Relaxed structures from a DFT study of interstitial H in amorphous In-Ga-Zn oxide (In:Ga:Zn = 1:2:1)

They can include metastable forms and reference structures, such as a clean host or a free molecule. Learned potentials proposed many of the starting structures, and made any amorphous part.

A periodic cell (Ga36HIn18O99Zn18, charge -1), relaxed in r2SCAN:
172
Lattice="12.8074 0 0 0 12.8074 0 0 0 12.8074" pbc="T T T"
O 11.332 2.497 0.061
O 2.692 11.698 0.085
O 4.047 8.403 0.237
O 11.462 10.136 0.219
O 10.091 12.65 0.235
Ga 1.284 5.681 0.38
O 8.575 2.442 0.485
Zn 5.851 9.401 0.455
Ga 8.319 12.064 0.549
In 4.683 6.159 0.597
O 6.892 6.574 0.641
O 8.518 10.199 0.667
O 5.632 11.371 0.696
O 2.658 1.84 0.783
Ga 11.021 5.722 0.829
O 0.441 12.642 0.823
O 11.081 7.622 0.934
O 5.632 1.577 1.247
O 1.049 9.214 1.248
O 2.676 6.179 1.478
Zn 11.898 1.274 1.568
In 4.204 3.026 1.614
O 12.687 5.383 1.554
Ga 2.04 0.396 1.736
O 9.584 5.05 1.749
In 12.483 10.876 1.94
Ga 9.241 3.214 2
Zn 8.057 6.224 2.03
O 5.278 4.759 2.062
O 7.844 12.687 2.184
O 6.455 8.997 2.263
Ga 8.154 9.581 2.38
In 2.54 8.023 2.474
In 5.691 12.56 2.527
O 10.74 2.463 2.74
O 8.975 7.92 2.844
Ga 10.832 7.944 2.766
O 11.303 12.504 2.816
O 3.453 12.591 2.754
O 0.788 1.282 2.992
O 7.977 3.066 3.309
O 11.423 9.565 3.29
O 3.311 9.74 3.342
Zn 9.428 12.612 3.317
Zn 0.364 5.733 3.414
O 3.277 2.86 3.488
O 4.49 7.181 3.546
O 0.933 11.47 3.588
Ga 5.508 5.564 3.66
O 8.925 10.607 3.751
Ga 1.514 2.696 3.95
O 7.35 5.82 3.876
O 11.489 6.667 3.862
In 5.218 9.14 3.993
Ga 2.725 11.368 4.006
O 0.208 3.955 4.101
O 6.078 11.077 4.128
O 5.804 1.115 4.223
O 1.68 6.972 4.23
Ga 12.55 12.798 4.228
Ga 11.402 3.065 4.326
Ga 7.47 1.77 4.545
Zn 8.167 7.38 4.68
Zn 8.324 4.343 4.768
Ga 10.661 10.115 4.923
O 8.923 0.711 4.98
O 10.243 4.284 5.144
O 4.664 4.909 5.129
Zn 3.365 6.373 5.093
O 11.956 1.522 5.243
In 4.018 1.715 5.162
Ga 7.683 10.493 5.179
O 6.935 8.691 5.275
O 3.569 12.338 5.415
Ga 10.907 5.972 5.495
O 11.446 11.713 5.479
O 1.897 2.139 5.655
O 7.252 3.116 5.904
O 9.515 7.038 5.993
In 0.648 7.84 5.979
O 1.704 9.661 5.953
Zn 5.214 11.537 6.003
O 11.857 9.194 6.094
O 9.252 9.851 6.136
O 4.633 9.609 6.204
O 1.006 12.266 6.309
O 12.473 6.103 6.383
O 7.045 11.569 6.511
In 10.473 0.567 6.555
Ga 0.138 10.665 6.624
O 3.93 7.177 6.792
Ga 0.792 1.242 6.856
In 5.648 4.325 6.913
O 4.542 2.552 6.979
O 6.872 6.084 7.06
In 5.975 8.04 7.148
Ga 3.064 9.018 7.14
Zn 2.792 12.15 7.228
Ga 9.446 8.405 7.251
Zn 7.782 2.354 7.612
O 9.71 2.231 7.681
O 1.939 4.817 7.738
O 12.157 1.086 7.937
Zn 2.924 3.163 7.915
Ga 0.071 4.965 7.869
O 1.743 7.749 7.917
O 2.269 1.222 8.047
Zn 10.903 3.696 7.959
Ga 7.838 11.959 8.058
O 9.644 12.143 8.059
O 4.74 12.273 8.234
Ga 3.095 6.218 8.251
O 7.858 8.255 8.282
O 2.862 10.476 8.335
O 9.789 5.457 8.536
Ga 7.981 5.674 8.476
O 12.8 10.404 8.547
O 4.55 5.021 8.573
O 7.219 3.885 8.671
O 10.509 8.403 8.706
O 7.469 0.838 8.819
O 4.96 8.817 8.835
Ga 4.796 10.656 9.133
Zn 9.516 0.982 9.289
O 12.574 6.048 9.391
In 3.681 0.806 9.529
O 6.985 11.016 9.456
Ga 11.408 9.732 9.604
Ga 1.508 10.68 9.688
Zn 12.412 1.267 9.799
O 3.435 2.855 10.003
O 11.565 3.179 10.021
In 10.659 6.633 10.102
O 3.039 6.678 10.076
In 1.087 7.456 10.113
In 8.08 9.333 10.104
H 10.576 3.021 10.203
O 2.305 12.222 10.29
Zn 6.638 0.018 10.383
O 7.823 5.625 10.426
Ga 7.796 3.74 10.46
O 9.189 2.605 10.626
In 4.742 4.453 10.586
O 10.753 0.521 10.709
O 9.981 10.446 10.652
In 4.383 8.199 10.815
O 1.977 9.281 10.816
O 11.982 8.441 10.856
O 4.531 10.435 10.95
O 12.755 11.394 11.036
O 4.933 0.474 11.176
O 0.847 1.453 11.248
O 9.086 7.76 11.308
O 5.351 6.309 11.377
O 6.373 3.19 11.467
O 6.576 8.66 11.463
Ga 12.021 3.769 11.715
Ga 7.26 6.893 11.691
Ga 11.029 11.687 11.69
In 2.329 2.799 11.792
Ga 1.221 12.52 11.837
O 10.973 5.316 11.858
O 7.641 0.35 12.005
O 0.943 4.305 12.004
Ga 9.861 1.577 12.125
O 0.883 7.162 12.242
Ga 4.422 11.829 12.192
Zn 9.835 9.085 12.514
O 3.803 4.218 12.556
Ga 12.558 8.547 12.713
Zn 2.489 9.701 12.686
Ga 6.845 1.908 12.765

A periodic cell (Ga36HIn18O99Zn18, charge -1), relaxed in HSE06:
172
Lattice="12.8074 0 0 0 12.8074 0 0 0 12.8074" pbc="T T T"
O 11.34 2.489 0.045
O 2.69 11.685 0.066
O 4.065 8.389 0.201
O 11.48 10.137 0.217
O 10.082 12.646 0.204
Ga 1.274 5.7 0.394
O 8.583 2.432 0.482
Zn 5.841 9.396 0.457
Ga 8.323 12.062 0.537
In 4.671 6.161 0.588
O 6.883 6.567 0.636
O 8.523 10.2 0.66
O 5.612 11.366 0.705
O 2.675 1.845 0.791
Ga 11.02 5.737 0.828
O 0.457 12.633 0.829
O 11.078 7.632 0.936
O 5.638 1.592 1.259
O 1.054 9.205 1.261
O 2.671 6.221 1.472
Zn 11.907 1.285 1.561
In 4.212 3.031 1.625
O 12.68 5.411 1.565
Ga 2.041 0.408 1.735
O 9.577 5.052 1.724
In 12.492 10.879 1.936
Ga 9.243 3.219 1.99
Zn 8.056 6.231 2.024
O 5.244 4.782 2.07
O 7.836 12.677 2.167
O 6.458 9 2.264
Ga 8.152 9.591 2.369
In 2.516 8.026 2.516
In 5.692 12.564 2.521
O 10.748 2.487 2.724
O 3.449 12.582 2.74
O 8.977 7.932 2.835
Ga 10.831 7.958 2.762
O 11.291 12.504 2.79
O 0.78 1.295 2.971
O 7.984 3.062 3.301
O 11.419 9.579 3.283
Zn 9.411 12.607 3.319
Zn 0.348 5.736 3.436
O 3.304 9.739 3.356
O 3.279 2.848 3.492
O 4.484 7.199 3.564
O 0.928 11.494 3.598
Ga 5.506 5.587 3.659
O 8.912 10.611 3.741
Ga 1.515 2.685 3.949
O 7.348 5.83 3.872
O 11.477 6.685 3.865
In 5.219 9.147 3.984
Ga 2.724 11.378 3.998
O 0.219 3.948 4.097
O 6.077 11.074 4.117
Ga 12.521 0.009 4.195
O 5.803 1.112 4.221
O 1.676 6.976 4.248
Ga 11.405 3.073 4.314
Ga 7.464 1.778 4.542
Zn 8.173 7.397 4.664
Zn 8.326 4.342 4.753
Ga 10.686 10.128 4.923
O 8.916 0.721 4.976
O 10.249 4.298 5.117
O 4.683 4.938 5.136
Zn 3.377 6.391 5.113
O 11.937 1.522 5.216
In 4.018 1.711 5.162
Ga 7.689 10.483 5.174
O 6.928 8.692 5.27
O 3.573 12.335 5.41
Ga 10.898 5.981 5.495
O 11.462 11.729 5.47
O 1.893 2.085 5.631
O 7.251 3.127 5.899
O 9.5 7.03 5.996
In 0.646 7.84 5.997
O 1.708 9.642 5.963
Zn 5.22 11.515 5.975
O 11.877 9.207 6.085
O 9.269 9.834 6.101
O 4.631 9.596 6.206
O 12.466 6.114 6.374
O 1.026 12.241 6.396
In 10.482 0.574 6.542
O 7.046 11.545 6.511
Ga 0.158 10.651 6.641
O 3.939 7.176 6.823
Ga 0.825 1.226 6.88
O 4.546 2.578 6.946
In 5.646 4.34 6.915
O 6.845 6.098 7.13
Ga 3.063 9.003 7.142
In 5.983 8.062 7.154
Ga 9.441 8.408 7.243
Zn 2.824 12.142 7.241
Zn 7.785 2.354 7.604
O 9.711 2.222 7.664
O 1.939 4.824 7.748
O 12.166 1.138 7.928
Zn 10.95 3.644 7.95
Ga 0.074 4.982 7.868
O 1.738 7.74 7.911
Zn 2.969 3.19 7.96
O 9.641 12.152 8.024
O 2.298 1.256 8.055
Ga 7.839 11.953 8.053
Ga 3.096 6.215 8.263
O 7.854 8.332 8.255
O 2.862 10.444 8.35
O 4.714 12.266 8.259
Ga 7.981 5.64 8.499
O 4.516 4.965 8.591
O 9.78 5.469 8.559
O 12.789 10.385 8.558
O 7.219 3.868 8.681
O 10.514 8.393 8.688
O 7.471 0.831 8.805
O 4.988 8.822 8.846
Ga 4.75 10.646 9.14
Zn 9.514 0.978 9.27
O 12.582 6.066 9.391
O 7.01 11.026 9.465
In 3.654 0.796 9.557
Ga 11.399 9.708 9.603
Ga 1.489 10.669 9.69
Zn 12.416 1.267 9.809
O 3.444 2.837 10.05
O 11.571 3.177 10.039
In 10.667 6.634 10.093
O 3.046 6.72 10.066
In 1.09 7.459 10.118
In 8.063 9.332 10.099
H 10.588 3.022 10.212
O 2.287 12.208 10.274
Zn 6.636 0.012 10.374
O 7.806 5.601 10.441
Ga 7.797 3.721 10.467
O 9.193 2.6 10.627
In 4.757 4.423 10.608
O 9.982 10.437 10.646
O 10.748 0.52 10.691
In 4.422 8.181 10.81
O 1.914 9.287 10.833
O 11.959 8.429 10.863
O 4.517 10.414 10.954
O 12.744 11.416 11.031
O 4.924 0.444 11.167
O 0.879 1.443 11.248
O 9.075 7.761 11.285
O 5.346 6.284 11.377
O 6.378 3.171 11.472
O 6.579 8.643 11.454
Ga 12.021 3.782 11.723
Ga 7.262 6.882 11.692
Ga 11.023 11.689 11.67
In 2.324 2.807 11.818
Ga 1.225 12.508 11.838
O 10.984 5.327 11.862
O 7.619 0.342 12.011
O 0.94 4.302 12.042
Ga 9.87 1.577 12.114
O 0.87 7.161 12.238
Ga 4.418 11.812 12.191
Zn 9.843 9.091 12.49
O 3.806 4.217 12.57
Ga 12.561 8.552 12.712
Zn 2.498 9.679 12.682
Ga 6.853 1.899 12.776

A periodic cell (Ga36In18O99Zn18), relaxed in r2SCAN:
171
Lattice="12.8074 0 0 0 12.8074 0 0 0 12.8074" pbc="T T T"
Ga 12.506 8.421 0.125
O 10.114 0.11 0.192
O 4.093 8.409 0.228
O 8.545 2.605 0.337
Ga 1.355 5.594 0.446
Zn 5.903 9.425 0.439
O 11.452 9.955 0.434
In 4.677 6.208 0.64
Ga 8.369 12.242 0.551
O 6.912 6.538 0.657
O 8.534 10.381 0.732
O 5.571 11.363 0.703
O 0.38 12.585 0.735
O 2.63 1.866 0.764
Ga 11.084 5.539 0.892
O 5.626 1.662 1.196
O 11.225 7.401 1.158
Zn 11.807 1.223 1.367
O 1.094 9.179 1.369
Ga 1.975 0.389 1.618
In 4.154 3.067 1.613
O 12.761 5.158 1.593
O 2.69 6.176 1.582
O 9.605 5.016 1.849
Ga 9.152 3.197 1.959
Zn 8.119 6.285 2.034
In 12.49 10.817 1.99
O 5.259 4.775 2.083
O 7.851 0.04 2.176
O 6.556 8.945 2.208
Ga 8.235 9.594 2.385
In 5.69 12.629 2.44
O 10.675 2.377 2.581
In 2.487 7.999 2.599
O 3.428 12.624 2.634
O 11.25 12.411 2.784
O 0.707 1.261 2.862
O 9.043 7.926 2.919
Ga 10.903 7.864 2.908
O 7.896 2.994 3.253
Zn 9.408 12.633 3.327
Zn 0.373 5.611 3.423
O 11.536 9.476 3.448
O 3.312 9.747 3.381
O 3.217 2.888 3.492
O 4.47 7.205 3.585
O 0.94 11.498 3.617
Ga 5.501 5.591 3.669
O 8.987 10.626 3.765
Ga 1.451 2.599 3.898
O 7.347 5.844 3.862
In 5.279 9.149 3.875
Ga 2.752 11.432 3.897
O 6.17 11.081 4
O 0.153 3.856 4.143
O 11.626 6.673 4.117
Ga 12.492 12.801 4.125
O 5.76 1.053 4.235
Ga 11.329 2.982 4.181
O 1.636 6.857 4.317
Ga 7.435 1.72 4.53
Zn 8.229 4.301 4.68
Zn 8.193 7.335 4.774
O 8.888 0.677 5.009
O 10.15 4.177 5.003
Ga 10.667 10.121 4.961
O 11.838 1.452 5.107
Zn 3.341 6.335 5.12
In 3.986 1.75 5.153
O 4.666 4.949 5.156
O 6.972 8.707 5.22
Ga 7.726 10.481 5.17
O 3.575 12.325 5.352
O 1.836 1.859 5.533
Ga 10.799 5.778 5.559
O 11.593 11.627 5.558
Zn 5.279 11.611 5.73
O 7.204 3.091 5.852
In 0.4 7.599 5.963
O 1.504 9.375 5.975
O 4.685 9.612 6.038
O 9.554 7.003 6.08
O 9.25 9.873 6.171
O 11.665 9.028 6.305
O 6.994 11.51 6.502
In 10.504 0.621 6.552
O 12.291 5.754 6.571
O 1.176 12.004 6.624
Ga 0.097 10.525 6.729
O 3.758 7.256 6.847
Ga 3.103 9.039 6.803
Ga 0.915 1.018 6.897
O 4.543 2.601 6.939
In 5.675 4.355 6.934
O 6.835 6.147 6.934
In 6.026 8.088 7.078
Zn 3.002 12.046 7.249
Ga 9.759 8.468 7.262
Zn 7.778 2.43 7.574
O 9.707 2.305 7.656
O 12.197 1.059 7.838
O 1.938 4.674 7.896
O 2.358 1.231 8.043
Zn 3.006 3.109 8.029
O 1.298 7.208 7.974
Ga 7.821 12.016 8.002
O 9.62 12.21 8.025
Ga 0.328 5.479 8.168
O 3.04 10.182 8.244
Ga 3.062 6.19 8.283
O 8.005 8.069 8.257
O 4.693 12.243 8.309
Ga 7.998 5.999 8.406
O 7.292 4.059 8.549
O 4.542 5.044 8.589
O 9.811 5.61 8.616
O 0.087 10.184 8.63
O 7.421 0.886 8.784
Zn 10.36 3.742 8.781
O 5.284 8.785 8.873
O 10.418 8.646 8.956
Ga 5.009 10.605 9.104
Zn 9.435 1.066 9.22
O 7.027 11.028 9.411
Ga 1.721 10.441 9.515
In 3.561 0.725 9.635
O 12.049 3.397 9.647
Zn 12.467 1.467 9.679
O 12.45 5.998 9.751
Ga 11.54 9.864 9.913
In 8.136 9.302 10.024
O 3.445 2.821 10.063
O 3.033 6.744 10.063
O 2.161 12.059 10.16
In 10.547 6.794 10.282
In 1.058 7.421 10.326
Zn 6.598 0.054 10.357
Ga 7.718 3.933 10.368
O 7.786 5.806 10.364
O 9.226 2.932 10.452
O 10.71 0.789 10.597
In 4.65 4.499 10.633
In 4.432 8.217 10.803
O 9.9 10.567 10.78
O 1.988 9.233 10.867
O 4.518 10.419 10.882
O 11.966 8.418 11.043
O 12.457 11.348 11.033
O 0.916 1.323 11.142
O 4.888 0.428 11.193
O 6.34 3.259 11.366
Ga 12.055 3.977 11.384
O 5.33 6.333 11.415
O 9.071 7.861 11.449
O 6.604 8.718 11.463
Ga 10.841 12.006 11.558
Ga 7.245 6.958 11.731
Ga 1.111 12.361 11.72
In 2.239 2.787 11.787
O 0.982 4.396 11.898
O 10.905 5.357 11.889
O 7.598 0.415 11.97
Ga 9.902 1.95 11.96
Ga 4.38 11.761 12.178
O 0.94 7.147 12.414
Zn 9.806 9.313 12.501
O 3.717 4.276 12.592
Ga 6.811 1.994 12.682
O 11.436 2.695 12.66
Zn 2.478 9.614 12.763
O 2.622 11.643 12.804
